Relaxed structures from a DFT study of BO adsorbed on Si-terminated tetragonal WSi2(112)

They can include metastable forms and reference structures, such as a clean host or a free molecule. Learned potentials proposed many of the starting structures, and made any amorphous part.

A slab (BOSi60W24), relaxed in rev-vdW-DF2 with the first 48 atoms held:
86
Lattice="12.8777 0 0 -3.2607 9.6582 0 0 0 25" pbc="T T F"
Si 3.079 3.092 6
Si 9.518 3.092 6
Si -0.154 6.311 6
Si 6.285 6.311 6
Si 3.051 9.531 6
Si 9.49 9.531 6
Si 5.51 2.3 6.67
Si 11.949 2.3 6.67
Si 2.276 5.519 6.67
Si 8.715 5.519 6.67
Si -0.957 8.739 6.67
Si 5.482 8.739 6.67
W 1.479 1.485 7.322
W 7.918 1.485 7.322
W 4.685 4.705 7.322
W 11.124 4.705 7.322
W 1.451 7.924 7.322
W 7.89 7.924 7.322
Si 3.887 0.671 7.973
Si 10.326 0.671 7.973
Si 0.654 3.89 7.973
Si 7.093 3.89 7.973
Si 3.86 7.109 7.973
Si 10.299 7.109 7.973
Si 3.085 3.098 8.643
Si 9.524 3.098 8.643
Si -0.148 6.317 8.643
Si 6.29 6.317 8.643
Si 3.057 9.537 8.643
Si 9.496 9.537 8.643
W 5.493 2.283 9.294
W 11.932 2.283 9.294
W 2.26 5.503 9.294
W 8.699 5.503 9.294
W -0.973 8.722 9.294
W 5.465 8.722 9.294
Si 1.462 1.468 9.946
Si 7.901 1.468 9.946
Si 4.668 4.688 9.946
Si 11.107 4.688 9.946
Si 1.435 7.907 9.946
Si 7.874 7.907 9.946
Si 3.893 0.676 10.616
Si 10.332 0.676 10.616
Si 0.66 3.896 10.616
Si 7.099 3.896 10.616
Si 3.866 7.115 10.616
Si 10.304 7.115 10.616
W 3.076 3.087 11.279
W 9.51 3.092 11.265
W -0.154 6.314 11.296
W 6.276 6.311 11.276
W 3.051 9.524 11.268
W 9.492 9.514 11.3
Si 5.505 2.301 11.872
Si 11.961 2.288 11.884
Si 2.27 5.505 11.882
Si 8.689 5.502 11.861
Si 5.475 8.733 11.884
Si -0.978 8.757 11.933
Si 1.486 7.895 12.622
Si 7.881 1.457 12.749
Si 11.089 4.69 12.726
Si 7.854 7.922 12.743
Si 1.468 1.442 12.823
Si 4.662 4.668 12.755
W 3.95 0.692 13.184
W 10.326 0.712 13.166
W 0.686 3.928 13.185
W 7.115 3.914 13.177
W 3.886 7.144 13.186
W 10.332 7.131 13.223
Si 12.642 0.003 13.919
Si 3.076 3.031 13.898
Si 9.475 3.089 13.871
Si -0.174 6.239 13.916
Si 6.261 6.324 13.886
Si 3.033 9.5 13.886
Si 8.676 5.621 14.334
Si 5.619 2.3 14.377
Si 11.833 2.539 14.405
Si 2.488 5.416 14.388
Si 5.443 8.898 14.409
Si -0.293 8.517 14.57
B -2.375 8.326 15.022
O -1.418 8.634 15.921

A slab (BOSi60W24), relaxed in rev-vdW-DF2 with the first 48 atoms held:
86
Lattice="12.8777 0 0 -3.2607 9.6582 0 0 0 25" pbc="T T F"
Si 3.079 3.092 6
Si 9.518 3.092 6
Si -0.154 6.311 6
Si 6.285 6.311 6
Si 3.051 9.531 6
Si 9.49 9.531 6
Si 5.51 2.3 6.67
Si 11.949 2.3 6.67
Si 2.276 5.519 6.67
Si 8.715 5.519 6.67
Si -0.957 8.739 6.67
Si 5.482 8.739 6.67
W 1.479 1.485 7.322
W 7.918 1.485 7.322
W 4.685 4.705 7.322
W 11.124 4.705 7.322
W 1.451 7.924 7.322
W 7.89 7.924 7.322
Si 3.887 0.671 7.973
Si 10.326 0.671 7.973
Si 0.654 3.89 7.973
Si 7.093 3.89 7.973
Si 3.86 7.109 7.973
Si 10.299 7.109 7.973
Si 3.085 3.098 8.643
Si 9.524 3.098 8.643
Si -0.148 6.317 8.643
Si 6.29 6.317 8.643
Si 3.057 9.537 8.643
Si 9.496 9.537 8.643
W 5.493 2.283 9.294
W 11.932 2.283 9.294
W 2.26 5.503 9.294
W 8.699 5.503 9.294
W -0.973 8.722 9.294
W 5.465 8.722 9.294
Si 1.462 1.468 9.946
Si 7.901 1.468 9.946
Si 4.668 4.688 9.946
Si 11.107 4.688 9.946
Si 1.435 7.907 9.946
Si 7.874 7.907 9.946
Si 3.893 0.676 10.616
Si 10.332 0.676 10.616
Si 0.66 3.896 10.616
Si 7.099 3.896 10.616
Si 3.866 7.115 10.616
Si 10.304 7.115 10.616
W 3.084 3.086 11.263
W 9.517 3.09 11.275
W -0.16 6.312 11.269
W 6.285 6.308 11.271
W 3.047 9.528 11.272
W 9.491 9.53 11.278
Si 5.5 2.3 11.877
Si 11.945 2.298 11.871
Si 2.277 5.517 11.873
Si 8.711 5.517 11.875
Si -0.965 8.736 11.875
Si 5.471 8.736 11.875
Si 1.465 1.468 12.769
Si 7.902 1.451 12.764
Si 4.67 4.67 12.77
Si 11.119 4.669 12.771
Si 1.435 7.89 12.756
Si 7.878 7.89 12.761
W 3.911 0.698 13.178
W 10.348 0.696 13.172
W 0.683 3.911 13.16
W 7.126 3.919 13.177
W 3.887 7.138 13.184
W 10.329 7.14 13.186
Si 3.082 3.049 13.883
Si 9.538 3.031 13.893
Si -0.147 6.253 13.888
Si 6.292 6.264 13.887
Si 3.054 9.483 13.889
Si 9.476 9.502 13.886
Si 5.711 2.208 14.375
Si 2.414 5.449 14.361
Si 8.918 5.423 14.37
Si 5.694 8.65 14.366
Si -0.766 8.651 14.369
Si -0.739 2.203 14.481
B 11.998 2.236 16.46
O 11.928 2.287 17.672

A slab (BOSi60W24), relaxed in rev-vdW-DF2 with the first 48 atoms held:
86
Lattice="12.8777 0 0 -3.2607 9.6582 0 0 0 25" pbc="T T F"
Si 3.079 3.092 6
Si 9.518 3.092 6
Si -0.154 6.311 6
Si 6.285 6.311 6
Si 3.051 9.531 6
Si 9.49 9.531 6
Si 5.51 2.3 6.67
Si 11.949 2.3 6.67
Si 2.276 5.519 6.67
Si 8.715 5.519 6.67
Si -0.957 8.739 6.67
Si 5.482 8.739 6.67
W 1.479 1.485 7.322
W 7.918 1.485 7.322
W 4.685 4.705 7.322
W 11.124 4.705 7.322
W 1.451 7.924 7.322
W 7.89 7.924 7.322
Si 3.887 0.671 7.973
Si 10.326 0.671 7.973
Si 0.654 3.89 7.973
Si 7.093 3.89 7.973
Si 3.86 7.109 7.973
Si 10.299 7.109 7.973
Si 3.085 3.098 8.643
Si 9.524 3.098 8.643
Si -0.148 6.317 8.643
Si 6.29 6.317 8.643
Si 3.057 9.537 8.643
Si 9.496 9.537 8.643
W 5.493 2.283 9.294
W 11.932 2.283 9.294
W 2.26 5.503 9.294
W 8.699 5.503 9.294
W -0.973 8.722 9.294
W 5.465 8.722 9.294
Si 1.462 1.468 9.946
Si 7.901 1.468 9.946
Si 4.668 4.688 9.946
Si 11.107 4.688 9.946
Si 1.435 7.907 9.946
Si 7.874 7.907 9.946
Si 3.893 0.676 10.616
Si 10.332 0.676 10.616
Si 0.66 3.896 10.616
Si 7.099 3.896 10.616
Si 3.866 7.115 10.616
Si 10.304 7.115 10.616
W 3.075 3.089 11.272
W 9.518 3.092 11.278
W -0.149 6.305 11.264
W 6.284 6.31 11.276
W 3.051 9.528 11.271
W 9.485 9.532 11.269
Si 5.499 2.297 11.875
Si 11.94 2.298 11.875
Si 2.267 5.519 11.877
Si 8.712 5.519 11.871
Si -0.956 8.737 11.873
Si 5.477 8.737 11.876
Si 1.463 1.452 12.753
Si 7.905 1.452 12.76
Si 4.669 4.672 12.761
Si 11.109 4.689 12.767
Si 1.436 7.892 12.766
Si 7.885 7.89 12.766
W 3.915 0.701 13.184
W 10.355 0.704 13.186
W 0.678 3.919 13.178
W 7.114 3.917 13.171
W 3.892 7.14 13.178
W 10.327 7.133 13.162
Si 3.081 3.044 13.89
Si 9.503 3.062 13.887
Si -0.152 6.268 13.884
Si 6.303 6.25 13.894
Si 3.058 9.482 13.889
Si 9.496 9.473 13.889
Si -0.732 2.208 14.369
Si 5.728 2.208 14.366
Si 2.485 5.424 14.375
Si 5.693 8.638 14.369
Si -0.811 8.665 14.36
Si 8.914 5.416 14.481
B 8.775 5.429 16.459
O 8.706 5.468 17.673

A slab (BOSi60W24), relaxed in rev-vdW-DF2 with the first 48 atoms held:
86
Lattice="12.8777 0 0 -3.2607 9.6582 0 0 0 25" pbc="T T F"
Si 3.079 3.092 6
Si 9.518 3.092 6
Si -0.154 6.311 6
Si 6.285 6.311 6
Si 3.051 9.531 6
Si 9.49 9.531 6
Si 5.51 2.3 6.67
Si 11.949 2.3 6.67
Si 2.276 5.519 6.67
Si 8.715 5.519 6.67
Si -0.957 8.739 6.67
Si 5.482 8.739 6.67
W 1.479 1.485 7.322
W 7.918 1.485 7.322
W 4.685 4.705 7.322
W 11.124 4.705 7.322
W 1.451 7.924 7.322
W 7.89 7.924 7.322
Si 3.887 0.671 7.973
Si 10.326 0.671 7.973
Si 0.654 3.89 7.973
Si 7.093 3.89 7.973
Si 3.86 7.109 7.973
Si 10.299 7.109 7.973
Si 3.085 3.098 8.643
Si 9.524 3.098 8.643
Si -0.148 6.317 8.643
Si 6.29 6.317 8.643
Si 3.057 9.537 8.643
Si 9.496 9.537 8.643
W 5.493 2.283 9.294
W 11.932 2.283 9.294
W 2.26 5.503 9.294
W 8.699 5.503 9.294
W -0.973 8.722 9.294
W 5.465 8.722 9.294
Si 1.462 1.468 9.946
Si 7.901 1.468 9.946
Si 4.668 4.688 9.946
Si 11.107 4.688 9.946
Si 1.435 7.907 9.946
Si 7.874 7.907 9.946
Si 3.893 0.676 10.616
Si 10.332 0.676 10.616
Si 0.66 3.896 10.616
Si 7.099 3.896 10.616
Si 3.866 7.115 10.616
Si 10.304 7.115 10.616
W 3.059 3.091 11.283
W 9.518 3.091 11.294
W -0.155 6.294 11.299
W 6.278 6.311 11.276
W 3.043 9.525 11.274
W 9.486 9.528 11.274
Si 11.97 2.268 11.83
Si 5.5 2.301 11.884
Si 2.291 5.504 11.887
Si 8.704 5.519 11.884
Si -0.962 8.734 11.887
Si 5.477 8.735 11.878
Si 7.867 1.466 12.747
Si 11.076 4.728 12.713
Si 1.421 7.938 12.715
Si 1.448 1.468 12.769
Si 4.642 4.698 12.78
Si 7.85 7.911 12.75
W 3.922 0.699 13.18
W 10.351 0.69 13.173
W 7.116 3.928 13.182
W 10.331 7.147 13.183
W 3.905 7.158 13.176
W 0.695 3.923 13.268
Si 3.053 3.093 13.897
Si 9.386 3.102 13.924
Si -0.237 6.326 13.922
Si 6.227 6.32 13.898
Si 3.004 9.546 13.896
Si 9.429 9.536 13.899
Si 11.671 2.6 14.225
Si 5.422 2.51 14.403
Si 8.581 5.805 14.39
Si 2.111 5.941 14.376
Si -1.096 9.027 14.399
Si 5.378 8.974 14.382
B 0.428 3.695 15.433
O 0.235 3.543 16.644

A slab (BOSi60W24), relaxed in rev-vdW-DF2 with the first 48 atoms held:
86
Lattice="12.8777 0 0 -3.2607 9.6582 0 0 0 25" pbc="T T F"
Si 3.079 3.092 6
Si 9.518 3.092 6
Si -0.154 6.311 6
Si 6.285 6.311 6
Si 3.051 9.531 6
Si 9.49 9.531 6
Si 5.51 2.3 6.67
Si 11.949 2.3 6.67
Si 2.276 5.519 6.67
Si 8.715 5.519 6.67
Si -0.957 8.739 6.67
Si 5.482 8.739 6.67
W 1.479 1.485 7.322
W 7.918 1.485 7.322
W 4.685 4.705 7.322
W 11.124 4.705 7.322
W 1.451 7.924 7.322
W 7.89 7.924 7.322
Si 3.887 0.671 7.973
Si 10.326 0.671 7.973
Si 0.654 3.89 7.973
Si 7.093 3.89 7.973
Si 3.86 7.109 7.973
Si 10.299 7.109 7.973
Si 3.085 3.098 8.643
Si 9.524 3.098 8.643
Si -0.148 6.317 8.643
Si 6.29 6.317 8.643
Si 3.057 9.537 8.643
Si 9.496 9.537 8.643
W 5.493 2.283 9.294
W 11.932 2.283 9.294
W 2.26 5.503 9.294
W 8.699 5.503 9.294
W -0.973 8.722 9.294
W 5.465 8.722 9.294
Si 1.462 1.468 9.946
Si 7.901 1.468 9.946
Si 4.668 4.688 9.946
Si 11.107 4.688 9.946
Si 1.435 7.907 9.946
Si 7.874 7.907 9.946
Si 3.893 0.676 10.616
Si 10.332 0.676 10.616
Si 0.66 3.896 10.616
Si 7.099 3.896 10.616
Si 3.866 7.115 10.616
Si 10.304 7.115 10.616
W 3.078 3.089 11.259
W 9.514 3.091 11.279
W -0.153 6.307 11.286
W 6.29 6.305 11.28
W 3.044 9.539 11.266
W 9.489 9.521 11.278
Si 5.501 2.301 11.877
Si 11.943 2.289 11.882
Si 2.279 5.51 11.932
Si 8.683 5.512 11.898
Si -0.949 8.73 11.88
Si 5.434 8.748 11.87
Si 7.952 7.891 12.634
Si 4.678 4.677 12.685
Si 11.108 4.668 12.747
Si 7.905 1.44 12.772
Si 1.468 1.46 12.783
Si 1.446 7.896 12.766
W 3.919 0.694 13.175
W 10.37 0.704 13.179
W 0.664 3.9 13.162
W 7.116 3.93 13.197
W 3.885 7.128 13.174
W 10.337 7.137 13.196
Si 9.508 3.031 13.894
Si 3.088 3.089 13.87
Si -0.155 6.301 13.891
Si 3.066 9.446 13.911
Si 9.488 9.507 13.888
Si 5.999 8.379 14.23
Si 5.781 2.142 14.369
Si 12.08 2.286 14.384
Si 8.947 5.404 14.385
Si 6.109 6.011 14.355
Si -0.91 8.812 14.389
Si 2.166 5.501 14.565
B 4.03 6.029 15.099
O 5.127 5.694 15.807
